Relaxed point defects in CuInTe2 (I-42d)

Each is one defect in a periodic cell, named by the atoms that it adds and removes. Nearby atoms may have rearranged, and its site needn't be the most stable one. Unless it was free, the lattice is the bulk crystal's, which may come from another functional.

One Te vacancy (Cu12In12Te23, charge +2), relaxed in r2SCAN+rVV10:
47
Lattice="3.0984 -9.2951 -6.2084 3.0984 9.2951 -6.2084 9.2951 -3.0984 6.2084" pbc="T T T"
Cu 6.159 -3.195 -9.333
Cu 5.878 3.462 -8.969
In 9.657 -0.413 -8.918
Te 4.526 -4.399 -7.772
Te 4.614 1.701 -7.766
Te 7.634 -1.84 -7.729
In 6.558 -5.787 -6.571
Cu 9.257 -3.132 -6.192
In 6.209 0.045 -6.176
Cu 9.336 3.078 -6.184
In 6.138 6.152 -6.203
In 12.43 0.001 -6.114
Te 10.62 -1.569 -4.671
Te 4.434 -1.502 -4.655
Te 8.021 1.522 -4.663
Te 4.416 4.584 -4.662
Te 14.17 -4.665 -4.631
Te 7.983 -4.632 -4.528
In 6.264 3.082 -3.161
Cu 9.347 -6.255 -3.09
In 12.359 -3.128 -3.134
In 6.152 -3.038 -3.077
Cu 9.325 -0.021 -3.094
Cu 3.095 0.057 -3.131
Cu 9.239 6.224 -3.127
Te 10.782 -11.006 -1.589
Te 1.601 -1.333 -1.587
Te 7.75 -1.311 -1.556
Te 4.663 1.341 -1.578
Te 10.86 1.343 -1.578
Te 7.731 4.86 -1.555
Te 7.785 -7.541 -1.523
Te 4.694 -4.862 -1.515
Te 10.807 -4.842 -1.545
Cu 12.042 5.816 -0.375
Cu 12.38 -6.099 0.012
In 9.266 -3.079 0.008
Cu 12.376 -0.015 -0.039
Cu 6.248 0.063 -0.016
In 9.33 3.108 -0.036
Te 4.881 -1.55 1.441
Te 11.095 -7.693 1.536
Te 11.055 -1.542 1.521
Te 7.574 1.571 1.53
Te 7.517 -4.629 1.56
In 9.286 -0.039 3.049
In 9.282 -6.173 3.09

One Te vacancy (Cu12In12Te23, charge -2), relaxed in r2SCAN+rVV10:
47
Lattice="3.0984 -9.2951 -6.2084 3.0984 9.2951 -6.2084 9.2951 -3.0984 6.2084" pbc="T T T"
Cu 6.327 -3.075 -9.267
Cu 6.024 3.369 -9.045
Te 4.751 -4.414 -7.779
Te 7.893 -1.781 -7.724
Te 4.71 1.683 -7.721
Cu 3.17 -3.087 -6.268
In 12.324 0.005 -6.257
Cu 9.306 -3.244 -6.162
In 6.305 -0.126 -6.199
Cu 3.153 3.095 -6.204
In 5.545 -6.644 -5.877
Te 7.829 -4.816 -4.765
Te 10.63 -1.601 -4.657
Te 7.995 1.556 -4.669
Te 4.508 4.653 -4.67
Te 14.239 -4.638 -4.628
Te 4.46 -1.56 -4.637
In 5.427 -8.778 -3.4
In 6.312 -3.138 -3.185
Cu 9.253 -6.168 -3.119
In 12.412 -3.104 -3.109
Cu 9.311 -0.012 -3.103
Cu 3.229 0.078 -3.077
In 6.196 3.043 -3.057
Te 7.725 -7.623 -1.659
Te 10.87 -10.984 -1.608
Te 10.849 -4.869 -1.571
Te 1.673 -1.358 -1.577
Te 10.91 1.334 -1.578
Te 7.81 4.857 -1.587
Te 4.759 -4.841 -1.517
Te 7.73 -1.32 -1.539
Te 4.626 1.44 -1.448
Cu 12.191 5.923 -0.307
Cu 6.34 -6.251 -0.009
In 9.337 -3.064 -0.025
Cu 6.136 -0.025 0.024
In 9.349 3.106 -0.008
In 3.249 -3.059 0.088
Te 11.119 -7.788 1.482
Te 7.545 1.573 1.52
Te 7.583 -4.62 1.554
Te 11.094 -1.536 1.569
Te 4.716 -1.36 1.691
Cu 6.182 -3.019 3.03
In 9.377 -6.198 3.071
In 9.364 0.126 3.104

One In vacancy (Cu12In11Te24, charge -3), relaxed in r2SCAN+rVV10:
47
Lattice="3.0984 -9.2951 -6.2084 3.0984 9.2951 -6.2084 9.2951 -3.0984 6.2084" pbc="T T T"
Cu 6.209 -0.009 -12.389
Cu 6.116 3.046 -9.251
Cu 6.312 -3.062 -9.241
In 9.203 -0.131 -9.21
Te 4.654 -4.419 -7.744
Te 7.584 -1.593 -7.59
Te 4.813 1.603 -7.592
Cu 9.194 -3.062 -6.291
Cu 3.184 3.058 -6.286
In 6.221 -6.207 -6.203
In 12.365 0.015 -6.174
In 6.191 6.155 -6.205
Cu 3.139 -3 -6.138
Cu 9.238 2.998 -6.149
Te 4.618 -1.381 -4.839
Te 7.78 1.371 -4.838
Te 10.614 -1.583 -4.665
Te 4.463 -7.748 -4.629
Te 7.924 -4.614 -4.635
Te 14.157 -4.646 -4.602
Te 4.444 4.623 -4.635
In 6.038 -3.018 -3.185
Cu 3.16 -0.097 -3.192
Cu 9.25 0.086 -3.193
In 6.328 3.011 -3.219
Cu 9.288 -6.187 -3.116
In 12.396 3.085 -3.1
Cu 9.272 6.188 -3.119
In 12.476 -2.946 -3.011
Te 7.733 -7.555 -1.578
Te 4.652 -4.876 -1.554
Te 10.859 -4.838 -1.576
Te 7.754 -1.357 -1.602
Te 1.57 -1.337 -1.564
Te 10.841 1.316 -1.56
Te 4.644 1.356 -1.603
Te 7.712 4.854 -1.551
Te 10.832 -11.056 -1.545
Cu 6.198 -0.004 -0.055
In 9.287 -3.101 -0.014
In 9.331 3.138 -0.016
Te 11.081 -7.731 1.549
Te 7.52 -4.682 1.535
Te 4.839 -1.531 1.535
Te 11.072 -1.549 1.54
Te 7.546 1.546 1.525
In 9.318 0 3.111

One interstitial Te atom (Cu12In12Te25, charge -2), loosely relaxed in r2SCAN+rVV10:
49
Lattice="3.0984 -9.2951 -6.2084 3.0984 9.2951 -6.2084 9.2951 -3.0984 6.2084" pbc="T T T"
Cu 6.155 -0.022 -12.33
Cu 6.171 -3.045 -9.425
In 9.279 -0.023 -9.245
Te 4.713 1.831 -7.93
Te 4.712 -4.367 -7.765
Te 7.713 -1.821 -7.774
Cu 3.208 -2.956 -6.299
In 6.198 0.064 -6.344
In 6.142 -6.167 -6.174
Cu 9.194 -3.203 -6.218
Cu 9.212 3.15 -6.074
In 6.195 6.193 -6.139
In 12.365 0.02 -6.011
Te 14.023 -4.729 -4.765
Te 10.536 -1.688 -4.718
Te 4.386 4.631 -4.71
Te 4.443 -7.767 -4.634
Te 7.826 -4.584 -4.58
Te 4.562 -1.546 -4.638
Te 7.884 1.542 -4.606
Te 10.294 -7.419 -4.531
Cu 3.18 -6.085 -3.19
In 12.414 -3.135 -3.178
Cu 9.218 -0.083 -3.17
In 6.184 3.199 -3.113
In 6.235 -2.985 -2.961
Cu 8.937 -6.083 -2.897
In 11.937 -8.905 -2.805
Cu 3.32 -0.153 -2.847
Te 11.375 0.956 -2.25
Te 10.818 -4.904 -1.645
Te 7.671 4.942 -1.584
Te 4.65 -4.818 -1.515
Te 1.566 -1.315 -1.471
Te 4.693 1.443 -1.491
Te 10.786 -11.042 -1.438
Te 7.622 -7.573 -1.366
Te 7.787 -1.252 -1.408
In 9.394 2.758 -0.5
Cu 12.406 -0.002 -0.084
In 9.365 -3.159 -0.005
Cu 6.193 0.149 0.114
Te 10.013 0.212 0.958
Te 11.631 -2.173 1.287
Te 11.23 -7.628 1.413
Te 4.844 -1.471 1.54
Te 7.507 -4.551 1.593
In 9.435 -6.081 2.978
Cu 6.13 -2.989 3.14

One interstitial In atom (Cu12In13Te24, charge +1), relaxed in r2SCAN+rVV10:
49
Lattice="3.0984 -9.2951 -6.2084 3.0984 9.2951 -6.2084 9.2951 -3.0984 6.2084" pbc="T T T"
Cu 6.239 -3.069 -9.281
Te 4.658 1.78 -7.778
Te 7.731 -1.713 -7.745
Te 4.67 -4.486 -7.64
Cu 3.135 -9.25 -6.188
Cu 3.118 -3.077 -6.17
Cu 9.25 -3.07 -6.215
In 6.171 0.025 -6.202
In 12.378 0.027 -6.162
In 6.263 -6.221 -6.123
Te 14.132 -4.537 -4.661
Te 10.622 -1.565 -4.672
Te 7.975 1.534 -4.685
Te 4.638 4.662 -4.697
Te 4.443 -7.732 -4.62
Te 8.017 -4.647 -4.631
Te 4.47 -1.559 -4.647
Cu 9.259 -0.049 -3.155
In 6.208 -9.278 -3.085
Cu 3.115 -6.168 -3.087
Cu 9.31 -6.228 -3.089
In 6.232 -3.106 -3.126
In 12.356 -3.062 -3.066
Cu 3.114 -0.068 -3.103
In 6.232 3 -3.076
Te 10.793 1.372 -1.689
Te 10.87 -4.896 -1.553
Te 4.683 -4.848 -1.568
Te 7.745 -1.341 -1.561
Te 4.609 1.318 -1.564
Te 7.65 4.924 -1.619
Te 10.756 -11.13 -1.477
Te 7.754 -7.526 -1.531
Te 1.543 -1.322 -1.534
In 9.27 -3.147 -0.056
In 3.219 -3.013 -0.07
Cu 12.377 -0.026 -0.058
In 9.172 3.192 -0.094
Cu 6.2 -6.188 -0.002
Cu 6.169 -0.002 -0.044
Te 7.526 -4.647 1.54
Te 7.459 1.515 1.533
Te 11.077 -7.74 1.564
Te 11.027 -1.671 1.565
Te 4.888 -1.502 1.565
In 10.965 1.553 1.556
In 9.326 -6.158 3.068
Cu 6.18 -3.108 3.072
In 9.177 -0.102 3.211

One interstitial In atom (Cu12In13Te24, charge +2, atomic moments summing to 0.7 μB), relaxed in r2SCAN+rVV10:
49
Lattice="3.0984 -9.2951 -6.2084 3.0984 9.2951 -6.2084 9.2951 -3.0984 6.2084" pbc="T T T"
Cu 6.232 -3.11 -9.299
In 9.286 0.007 -9.301
Cu 6.197 3.12 -9.285
Te 4.617 1.795 -7.762
Te 4.645 -4.5 -7.669
Te 7.694 -1.718 -7.748
Cu 3.137 -9.263 -6.19
Cu 3.094 -3.077 -6.176
Cu 9.233 -3.065 -6.207
In 6.159 0.042 -6.191
In 12.352 0.041 -6.156
In 6.26 -6.241 -6.134
Te 14.127 -4.584 -4.681
Te 4.47 -1.572 -4.656
Te 10.62 -1.57 -4.664
Te 8.007 1.541 -4.703
Te 4.655 4.67 -4.709
Te 4.427 -7.732 -4.623
Te 8.016 -4.668 -4.643
Cu 9.35 -6.238 -3.117
In 6.236 -3.122 -3.12
In 12.345 -3.075 -3.059
Cu 3.145 -0.062 -3.091
Cu 9.255 -0.054 -3.145
In 6.23 2.97 -3.097
Te 10.766 1.403 -1.658
Te 7.592 4.962 -1.672
Te 7.766 -7.536 -1.575
Te 4.681 -4.862 -1.566
Te 7.738 -1.337 -1.553
Te 10.854 -4.889 -1.546
Te 1.546 -1.313 -1.543
Te 4.649 1.299 -1.534
Te 10.707 -11.167 -1.437
In 9.15 3.281 -0.173
In 3.243 -2.989 -0.09
Cu 6.238 -6.185 -0.03
In 9.265 -3.128 -0.049
Cu 6.235 0.029 0.012
Cu 12.349 0.021 -0.024
Te 7.537 -4.651 1.543
Te 11.076 -7.753 1.561
Te 11.039 -1.638 1.602
Te 4.898 -1.481 1.567
Te 7.604 1.526 1.551
In 10.948 1.561 1.561
In 9.344 -6.154 3.066
Cu 6.178 -3.111 3.051
In 9.176 -0.186 3.294

Te in place of one Cu atom (Cu11In12Te25, charge +1), loosely relaxed in r2SCAN+rVV10:
48
Lattice="3.0984 -9.2951 -6.2084 3.0984 9.2951 -6.2084 9.2951 -3.0984 6.2084" pbc="T T T"
In 9.372 -0.034 -9.218
Cu 6.094 3.262 -9.216
Cu 6.215 -3.265 -9.141
Te 7.739 -1.774 -7.754
Te 4.574 -4.513 -7.68
Te 4.629 1.806 -7.734
In 6.257 -6.171 -6.236
Cu 9.288 -3.096 -6.202
In 6.225 0.032 -6.246
In 6.202 6.18 -6.163
Te 3.724 8.635 -5.759
Te 4.461 -1.529 -4.746
Te 10.608 -1.505 -4.702
Te 7.946 1.574 -4.673
Te 4.395 4.653 -4.658
Te 7.947 -4.609 -4.649
Te 4.574 -7.52 -4.384
Te 13.872 -4.941 -4.324
Cu 3.229 0.176 -3.289
In 12.252 3.056 -3.258
Cu 9.266 -6.17 -3.118
In 6.16 -3.07 -3.115
Cu 9.276 0.025 -3.135
In 6.199 3.133 -3.143
In 12.281 -2.974 -3.041
Te 1.874 -1.585 -1.996
Te 10.822 -11.045 -1.599
Te 10.798 -4.843 -1.552
Te 7.746 -1.33 -1.596
Te 4.667 1.366 -1.579
Te 10.815 1.357 -1.579
Te 7.723 4.922 -1.601
Te 7.776 -7.502 -1.528
Te 4.682 -4.855 -1.524
In 9.307 -9.321 -0.084
Cu 6.208 0 -0.056
In 9.183 3.081 -0.1
Cu 6.202 -6.214 -0.011
Cu 12.338 -6.173 -0.001
In 9.262 -3.08 -0.01
Cu 12.357 0.048 -0.018
Te 11.002 -7.752 1.5
Te 7.451 -4.594 1.509
Te 4.848 -1.496 1.499
Te 11 -1.477 1.509
Te 7.465 1.57 1.514
Cu 6.161 -3.014 3.063
In 9.207 0.016 3.078

Te in place of one In atom (Cu12In11Te25, charge +1), loosely relaxed in r2SCAN+rVV10:
48
Lattice="3.0984 -9.2951 -6.2084 3.0984 9.2951 -6.2084 9.2951 -3.0984 6.2084" pbc="T T T"
Cu 6.194 -0.006 -12.402
Cu 6.239 -3.106 -9.304
Te 4.663 -4.435 -7.767
Te 7.928 -1.897 -7.845
Te 4.526 1.905 -7.824
In 6.185 -6.195 -6.198
Cu 9.35 -3.193 -6.193
Te 6.189 -0.043 -6.245
In 12.389 -0.018 -6.218
Te 4.423 -7.754 -4.652
Te 10.628 -1.572 -4.68
Te 4.432 4.634 -4.674
Te 7.959 -4.669 -4.639
Te 14.176 -4.656 -4.636
Te 4.297 -1.639 -4.552
Te 8.063 1.631 -4.593
In 6.235 -9.268 -3.135
Cu 3.076 -6.191 -3.125
Cu 9.316 -6.196 -3.089
In 6.213 -3.12 -3.081
In 12.389 -3.105 -3.119
Cu 3.046 0.013 -3.074
Cu 9.292 -0.031 -3.121
In 6.16 3.092 -3.087
Te 7.767 -7.533 -1.551
Te 4.645 -4.882 -1.558
Te 7.741 -1.333 -1.551
Te 10.811 1.348 -1.587
Te 7.779 4.837 -1.59
Te 10.855 -11.059 -1.541
Te 10.847 -4.851 -1.548
Te 1.537 -1.358 -1.533
Te 4.627 1.324 -1.537
Cu 6.235 -6.173 -0.005
Cu 12.383 -6.226 -0.02
In 3.117 -3.109 0.003
In 9.3 -3.092 -0.006
Cu 6.195 0.002 0
Cu 12.32 0.046 0.007
In 9.297 3.099 0.019
Te 11.036 -7.746 1.541
Te 4.877 -1.554 1.544
Te 7.542 -4.627 1.56
Te 11.034 -1.535 1.558
Te 7.525 1.549 1.551
In 9.29 -6.19 3.098
Cu 6.217 -3.072 3.107
In 9.278 0.013 3.114

Cu in place of one Te atom (Cu13In12Te23, charge -1), relaxed in r2SCAN+rVV10:
48
Lattice="3.0984 -9.2951 -6.2084 3.0984 9.2951 -6.2084 9.2951 -3.0984 6.2084" pbc="T T T"
Cu 6.326 -3.026 -9.254
In 8.856 0.267 -9.251
Cu 6.179 3.123 -9.171
Te 4.716 -4.436 -7.801
Te 4.722 1.703 -7.668
Te 7.868 -1.861 -7.567
In 12.322 -0.079 -6.195
Cu 3.163 3.129 -6.16
Cu 9.347 3.062 -6.181
In 5.314 -6.822 -6.121
In 6.269 -0.113 -6.117
Cu 9.243 -3.366 -6.001
Te 7.638 -4.994 -4.773
Te 4.415 -1.633 -4.667
Te 14.461 -4.367 -4.597
Te 10.602 -1.647 -4.573
Te 7.96 1.563 -4.593
Te 4.512 4.681 -4.621
Cu 3.825 -8.159 -4.402
Cu 9.234 -6.222 -3.174
In 6.262 -3.197 -3.178
Cu 3.198 0.012 -3.133
In 12.439 -3.109 -3.035
Cu 9.309 0.001 -3.049
In 6.178 3.075 -2.982
Te 10.817 -10.961 -1.685
Te 10.803 -4.905 -1.6
Te 1.643 -1.366 -1.598
Te 7.699 -1.357 -1.551
Te 7.767 -7.587 -1.539
Te 4.687 -4.854 -1.501
Te 4.55 1.387 -1.468
Te 10.909 1.354 -1.525
Te 7.794 4.877 -1.495
Cu 12.385 -6.261 -0.077
In 9.318 -3.083 -0.022
Cu 6.142 0.005 -0.007
In 3.207 -3.036 0.086
In 9.507 3.249 0.05
Te 7.596 1.643 1.431
Te 11.124 -7.874 1.522
Te 7.556 -4.64 1.569
Te 11.081 -1.543 1.554
Te 4.755 -1.354 1.684
In 9.323 0.143 3.027
In 9.364 -6.235 3.073
Cu 6.118 -3.07 3.052
Cu 9.379 -2.95 5.915

Cu in place of one Te atom (Cu13In12Te23, charge -3), relaxed in r2SCAN+rVV10:
48
Lattice="3.0984 -9.2951 -6.2084 3.0984 9.2951 -6.2084 9.2951 -3.0984 6.2084" pbc="T T T"
Cu 6.354 -2.955 -9.341
Cu 6.476 2.682 -8.947
Te 4.845 -4.426 -7.907
Te 7.863 -1.667 -7.73
Te 4.635 1.638 -7.574
In 5.93 -6.561 -6.159
Cu 3.213 -3.375 -6.23
In 12.439 -0.084 -6.197
Cu 9.277 -3.145 -6.144
In 6.201 -0.176 -6.076
Cu 3.917 -7.46 -4.971
Te 7.9 -4.778 -4.714
Te 4.496 4.715 -4.715
Te 14.213 -4.525 -4.645
Te 4.387 -1.728 -4.599
Te 10.644 -1.602 -4.578
Te 7.976 1.52 -4.646
In 5.423 -8.543 -3.143
Cu 9.292 -6.207 -3.073
In 6.266 -3.21 -3.095
Cu 3.155 0.031 -3.139
In 6.24 3.159 -3.137
In 12.373 -3.165 -2.985
Cu 9.335 0.021 -3.023
Te 4.744 1.379 -1.647
Te 10.961 1.48 -1.647
Te 7.775 -7.577 -1.498
Te 7.732 -1.354 -1.526
Te 1.581 -1.21 -1.529
Te 7.768 4.913 -1.548
Te 10.855 -4.983 -1.426
Te 4.687 -4.86 -1.43
In 3.159 -2.916 0.024
Cu 6.131 -0.01 0.026
Cu 12.351 0.08 -0.006
In 9.383 3.115 -0.029
Cu 6.298 -6.192 0.078
In 9.218 -3.163 0.052
Te 11.63 -8.513 1.393
Te 11.048 -1.551 1.516
Te 7.547 1.575 1.515
Te 7.386 -4.509 1.645
Te 4.51 -1.147 1.673
In 9.672 -6.22 2.685
Cu 5.897 -2.854 2.969
In 9.346 0.079 3.092
Te 7.679 -1.75 4.455
Cu 9.136 -3.113 6.007

Cu in place of one Te atom (Cu13In12Te23, charge -4, atomic moments summing to 0.5 μB), relaxed in r2SCAN+rVV10:
48
Lattice="3.0984 -9.2951 -6.2084 3.0984 9.2951 -6.2084 9.2951 -3.0984 6.2084" pbc="T T T"
Cu 6.353 -2.965 -9.374
Cu 6.5 2.684 -8.935
Te 4.845 -4.438 -7.943
Te 7.858 -1.681 -7.742
Te 4.638 1.63 -7.582
Cu 3.269 -3.334 -6.253
Cu 9.318 -3.118 -6.151
In 5.896 -6.526 -6.091
In 6.222 -0.172 -6.085
Cu 3.885 -7.487 -4.975
Te 2.469 -5.38 -4.809
Te 7.92 -4.724 -4.721
Te 14.233 -4.518 -4.682
Te 4.519 4.706 -4.731
Te 4.403 -1.693 -4.585
Te 10.675 -1.588 -4.577
Te 7.986 1.523 -4.644
In 5.361 -8.545 -3.194
Cu 9.236 -6.207 -3.061
In 6.258 -3.217 -3.08
Cu 3.127 0.03 -3.1
In 6.225 3.135 -3.124
In 12.383 -3.184 -3.001
Cu 9.323 -0.003 -3.026
Te 10.781 -11.056 -1.708
Te 1.531 -1.315 -1.604
Te 4.713 1.382 -1.612
Te 10.933 1.451 -1.631
Te 7.777 4.892 -1.553
Te 7.707 -7.595 -1.53
Te 7.721 -1.361 -1.515
Te 10.848 -4.998 -1.429
Te 4.678 -4.841 -1.409
In 9.395 -9.266 0.049
In 3.174 -2.878 0.015
Cu 6.13 -0.012 0.034
Cu 12.355 0.07 -0.006
In 9.385 3.096 0.007
Cu 6.305 -6.177 0.075
In 9.211 -3.174 0.06
Te 11.048 -1.556 1.517
Te 7.523 1.575 1.539
Te 7.366 -4.484 1.656
Te 4.506 -1.124 1.698
In 9.612 -6.328 2.584
Cu 5.898 -2.828 2.985
In 9.321 0.051 3.098
Cu 9.228 -3.085 6.012

Cu in place of one In atom (Cu13In11Te24, charge -2), relaxed in r2SCAN+rVV10:
48
Lattice="3.0984 -9.2951 -6.2084 3.0984 9.2951 -6.2084 9.2951 -3.0984 6.2084" pbc="T T T"
Cu 6.205 -0.007 -12.402
Cu 6.269 -3.055 -9.264
Cu 6.131 3.062 -9.265
In 9.214 -0.083 -9.225
Te 4.665 -4.432 -7.758
Te 7.622 -1.65 -7.609
Te 4.782 1.644 -7.611
In 6.216 -6.207 -6.199
Cu 3.142 -3.056 -6.176
Cu 9.247 -3.078 -6.241
Cu 6.193 -0.007 -6.215
In 12.379 0.013 -6.182
Cu 9.244 3.032 -6.182
Cu 3.159 3.072 -6.241
In 6.193 6.165 -6.201
Te 4.553 -1.419 -4.799
Te 7.837 1.401 -4.801
Te 10.643 -1.58 -4.653
Te 4.441 -7.745 -4.633
Te 7.94 -4.626 -4.634
Te 14.156 -4.646 -4.625
Te 4.441 4.632 -4.628
In 6.094 -3.03 -3.168
Cu 3.126 -0.055 -3.161
Cu 9.277 0.032 -3.172
In 6.288 3.022 -3.199
Cu 9.298 -6.189 -3.103
In 12.388 3.083 -3.098
Cu 9.277 6.187 -3.112
In 12.473 -3.004 -3.021
Te 7.738 -7.547 -1.567
Te 4.646 -4.867 -1.563
Te 10.865 -4.85 -1.56
Te 1.564 -1.342 -1.561
Te 7.755 -1.347 -1.58
Te 4.645 1.346 -1.586
Te 10.839 1.31 -1.556
Te 7.721 4.844 -1.555
Te 10.83 -11.059 -1.545
In 9.286 -3.106 -0.002
Cu 6.189 -0.004 -0.025
In 9.322 3.119 -0.014
Te 7.516 -4.677 1.54
Te 11.061 -1.546 1.549
Te 7.541 1.547 1.535
Te 11.072 -7.735 1.553
Te 4.836 -1.536 1.553
In 9.306 -0.001 3.113

Cu in place of one In atom (Cu13In11Te24, charge -1, atomic moments summing to 0.8 μB), relaxed in r2SCAN+rVV10:
48
Lattice="3.0984 -9.2951 -6.2084 3.0984 9.2951 -6.2084 9.2951 -3.0984 6.2084" pbc="T T T"
Cu 6.246 -3.053 -9.266
Cu 6.139 3.062 -9.27
In 9.224 -0.062 -9.238
Te 4.656 -4.442 -7.762
Te 7.606 -1.646 -7.622
Te 4.803 1.637 -7.621
In 6.211 -6.207 -6.194
Cu 3.14 -3.057 -6.176
Cu 9.242 -3.07 -6.229
Cu 6.212 0.008 -6.172
In 12.387 0.015 -6.198
Cu 9.248 3.047 -6.187
Cu 3.162 3.066 -6.233
In 6.193 6.18 -6.206
Te 4.56 -1.435 -4.808
Te 7.858 1.427 -4.783
Te 10.65 -1.571 -4.654
Te 4.435 -7.748 -4.639
Te 7.933 -4.625 -4.635
Te 14.157 -4.645 -4.644
Te 4.438 4.639 -4.629
Cu 3.148 -0.049 -3.161
Cu 9.28 0.027 -3.163
In 6.269 3.023 -3.168
Cu 9.297 -6.192 -3.106
In 6.1 -3.031 -3.15
Cu 9.276 6.189 -3.116
In 12.463 -3.025 -3.026
Te 7.735 -7.542 -1.562
Te 4.639 -4.862 -1.561
Te 10.858 -4.855 -1.565
Te 1.569 -1.342 -1.571
Te 7.752 -1.345 -1.578
Te 4.643 1.339 -1.575
Te 10.85 1.306 -1.564
Te 7.714 4.86 -1.557
Te 10.831 -11.066 -1.55
In 9.281 -3.114 -0.008
Cu 0.015 -0.008 0.002
Cu 6.189 -0.012 -0.022
In 9.307 3.106 -0.003
Te 7.514 -4.678 1.548
Te 11.064 -1.561 1.54
Te 7.531 1.539 1.536
Te 11.076 -7.743 1.553
Te 4.83 -1.536 1.561
In 9.301 -6.208 3.1
In 9.299 -0.009 3.109

In in place of one Te atom (Cu12In13Te23, charge -1), relaxed in r2SCAN+rVV10:
48
Lattice="3.0984 -9.2951 -6.2084 3.0984 9.2951 -6.2084 9.2951 -3.0984 6.2084" pbc="T T T"
Cu 6.292 -3.048 -9.292
Cu 5.972 3.285 -9.062
Te 4.775 -4.426 -7.778
Te 7.879 -1.756 -7.766
Te 4.646 1.678 -7.669
Cu 9.352 -3.154 -6.218
Cu 3.211 -3.103 -6.248
In 6.307 -0.104 -6.194
Cu 3.111 3.117 -6.168
In 5.998 -6.396 -5.966
In 3.825 -7.775 -4.726
Te 7.988 -4.686 -4.698
Te 14.148 -4.712 -4.675
Te 10.668 -1.574 -4.667
Te 7.995 1.546 -4.655
Te 4.478 4.664 -4.663
Te 4.477 -1.561 -4.633
In 5.957 -8.923 -3.207
Cu 9.329 -6.177 -3.113
In 6.287 -3.131 -3.148
In 12.419 -3.12 -3.123
Cu 3.162 0.033 -3.098
Cu 9.33 -0.022 -3.111
In 6.192 3.064 -3.096
Te 10.76 -11.026 -1.708
Te 10.901 -4.877 -1.55
Te 7.771 -1.345 -1.55
Te 10.892 1.332 -1.571
Te 7.784 4.83 -1.589
Te 7.838 -7.538 -1.531
Te 4.71 -4.859 -1.544
Te 1.586 -1.28 -1.535
Te 4.656 1.377 -1.521
Cu 12.118 6.051 -0.217
In 9.326 -9.309 -0.001
Cu 6.261 -6.234 -0.007
In 3.147 -3.062 0.03
In 9.35 -3.092 -0.025
Cu 6.165 -0.051 -0.022
In 9.27 3.039 -0.007
Te 11.12 -7.721 1.536
Te 7.557 -4.63 1.523
Te 7.513 1.502 1.54
Te 11.073 -1.542 1.57
Te 4.753 -1.446 1.59
Cu 6.11 -3.106 2.98
In 9.327 -6.151 3.11
In 9.359 0.08 3.131

In in place of one Te atom (Cu12In13Te23, charge -3), relaxed in r2SCAN+rVV10:
48
Lattice="3.0984 -9.2951 -6.2084 3.0984 9.2951 -6.2084 9.2951 -3.0984 6.2084" pbc="T T T"
Cu 6.26 -3.083 -9.279
Cu 6.008 3.185 -9.173
Te 7.852 -1.765 -7.754
Te 4.743 -4.459 -7.747
Te 4.599 1.725 -7.622
Cu 3.16 -3.144 -6.219
Cu 9.342 -3.128 -6.185
In 6.261 -0.097 -6.217
Cu 9.318 3.041 -6.234
In 5.936 -6.474 -5.876
Te 7.981 -4.698 -4.694
Te 14.167 -4.69 -4.661
Te 4.499 4.66 -4.657
In 3.801 -7.738 -4.631
Te 4.459 -1.582 -4.621
Te 10.698 -1.569 -4.645
Te 7.98 1.519 -4.649
In 5.93 -9.009 -3.387
Cu 9.265 -6.209 -3.066
In 6.246 -3.198 -3.129
In 12.438 -3.121 -3.075
Cu 3.13 0.004 -3.063
Cu 9.336 -0.024 -3.087
In 6.181 3.042 -3.072
Cu 9.234 6.185 -3.078
Te 10.827 -11.114 -1.577
Te 4.639 -4.932 -1.575
Te 7.755 -1.373 -1.564
Te 7.75 -7.615 -1.547
Te 10.868 -4.892 -1.534
Te 1.57 -1.368 -1.538
Te 4.642 1.358 -1.499
Te 10.857 1.37 -1.545
Te 7.774 4.784 -1.513
Cu 12.324 6.061 -0.103
In 9.346 -9.284 -0.017
In 3.245 -3.061 0.029
In 9.304 -3.115 0.008
Cu 6.161 -0.084 -0.013
Cu 12.347 0.03 0.077
In 9.264 3.012 0.113
Te 7.445 -4.608 1.5
Te 11.028 -7.696 1.591
Te 11.028 -1.556 1.608
Te 7.473 1.451 1.602
Te 4.836 -1.487 1.68
In 9.26 -6.111 3.059
In 9.313 0.026 3.209

In in place of one Te atom (Cu12In13Te23, charge -2, atomic moments summing to 0.5 μB), relaxed in r2SCAN+rVV10:
48
Lattice="3.0984 -9.2951 -6.2084 3.0984 9.2951 -6.2084 9.2951 -3.0984 6.2084" pbc="T T T"
Cu 6.28 -3.049 -9.303
Cu 6.058 3.213 -9.151
Te 4.766 -4.426 -7.775
Te 7.868 -1.752 -7.769
Te 4.641 1.719 -7.666
Cu 3.191 -3.116 -6.236
Cu 9.348 -3.147 -6.219
In 6.281 -0.091 -6.218
Cu 3.09 3.122 -6.168
In 5.983 -6.421 -5.942
In 3.843 -7.747 -4.703
Te 7.996 -4.686 -4.695
Te 14.151 -4.695 -4.688
Te 10.692 -1.578 -4.676
Te 7.996 1.536 -4.667
Te 4.486 4.669 -4.673
Te 4.476 -1.565 -4.633
In 5.948 -8.94 -3.283
Cu 9.319 -6.179 -3.088
In 6.278 -3.151 -3.142
In 12.44 -3.108 -3.107
Cu 3.152 0.026 -3.09
Cu 9.351 -0.022 -3.12
In 6.198 3.064 -3.105
Te 10.778 -11.058 -1.666
Te 7.774 -1.342 -1.568
Te 10.885 1.355 -1.573
Te 7.786 4.821 -1.575
Te 7.814 -7.56 -1.539
Te 4.686 -4.867 -1.547
Te 10.9 -4.866 -1.544
Te 1.571 -1.303 -1.548
Te 4.661 1.381 -1.531
Cu 12.213 6.084 -0.168
In 9.344 -9.283 -0.005
Cu 6.254 -6.234 -0.02
In 9.334 -3.091 -0.021
In 3.171 -3.047 0.014
Cu 6.166 -0.054 -0.029
In 9.267 3.032 0.029
Te 7.522 -4.615 1.508
Te 11.087 -7.702 1.568
Te 4.778 -1.456 1.602
Te 11.056 -1.539 1.58
Te 7.498 1.488 1.561
Cu 6.118 -3.095 3.01
In 9.311 -6.128 3.076
In 9.34 0.065 3.161
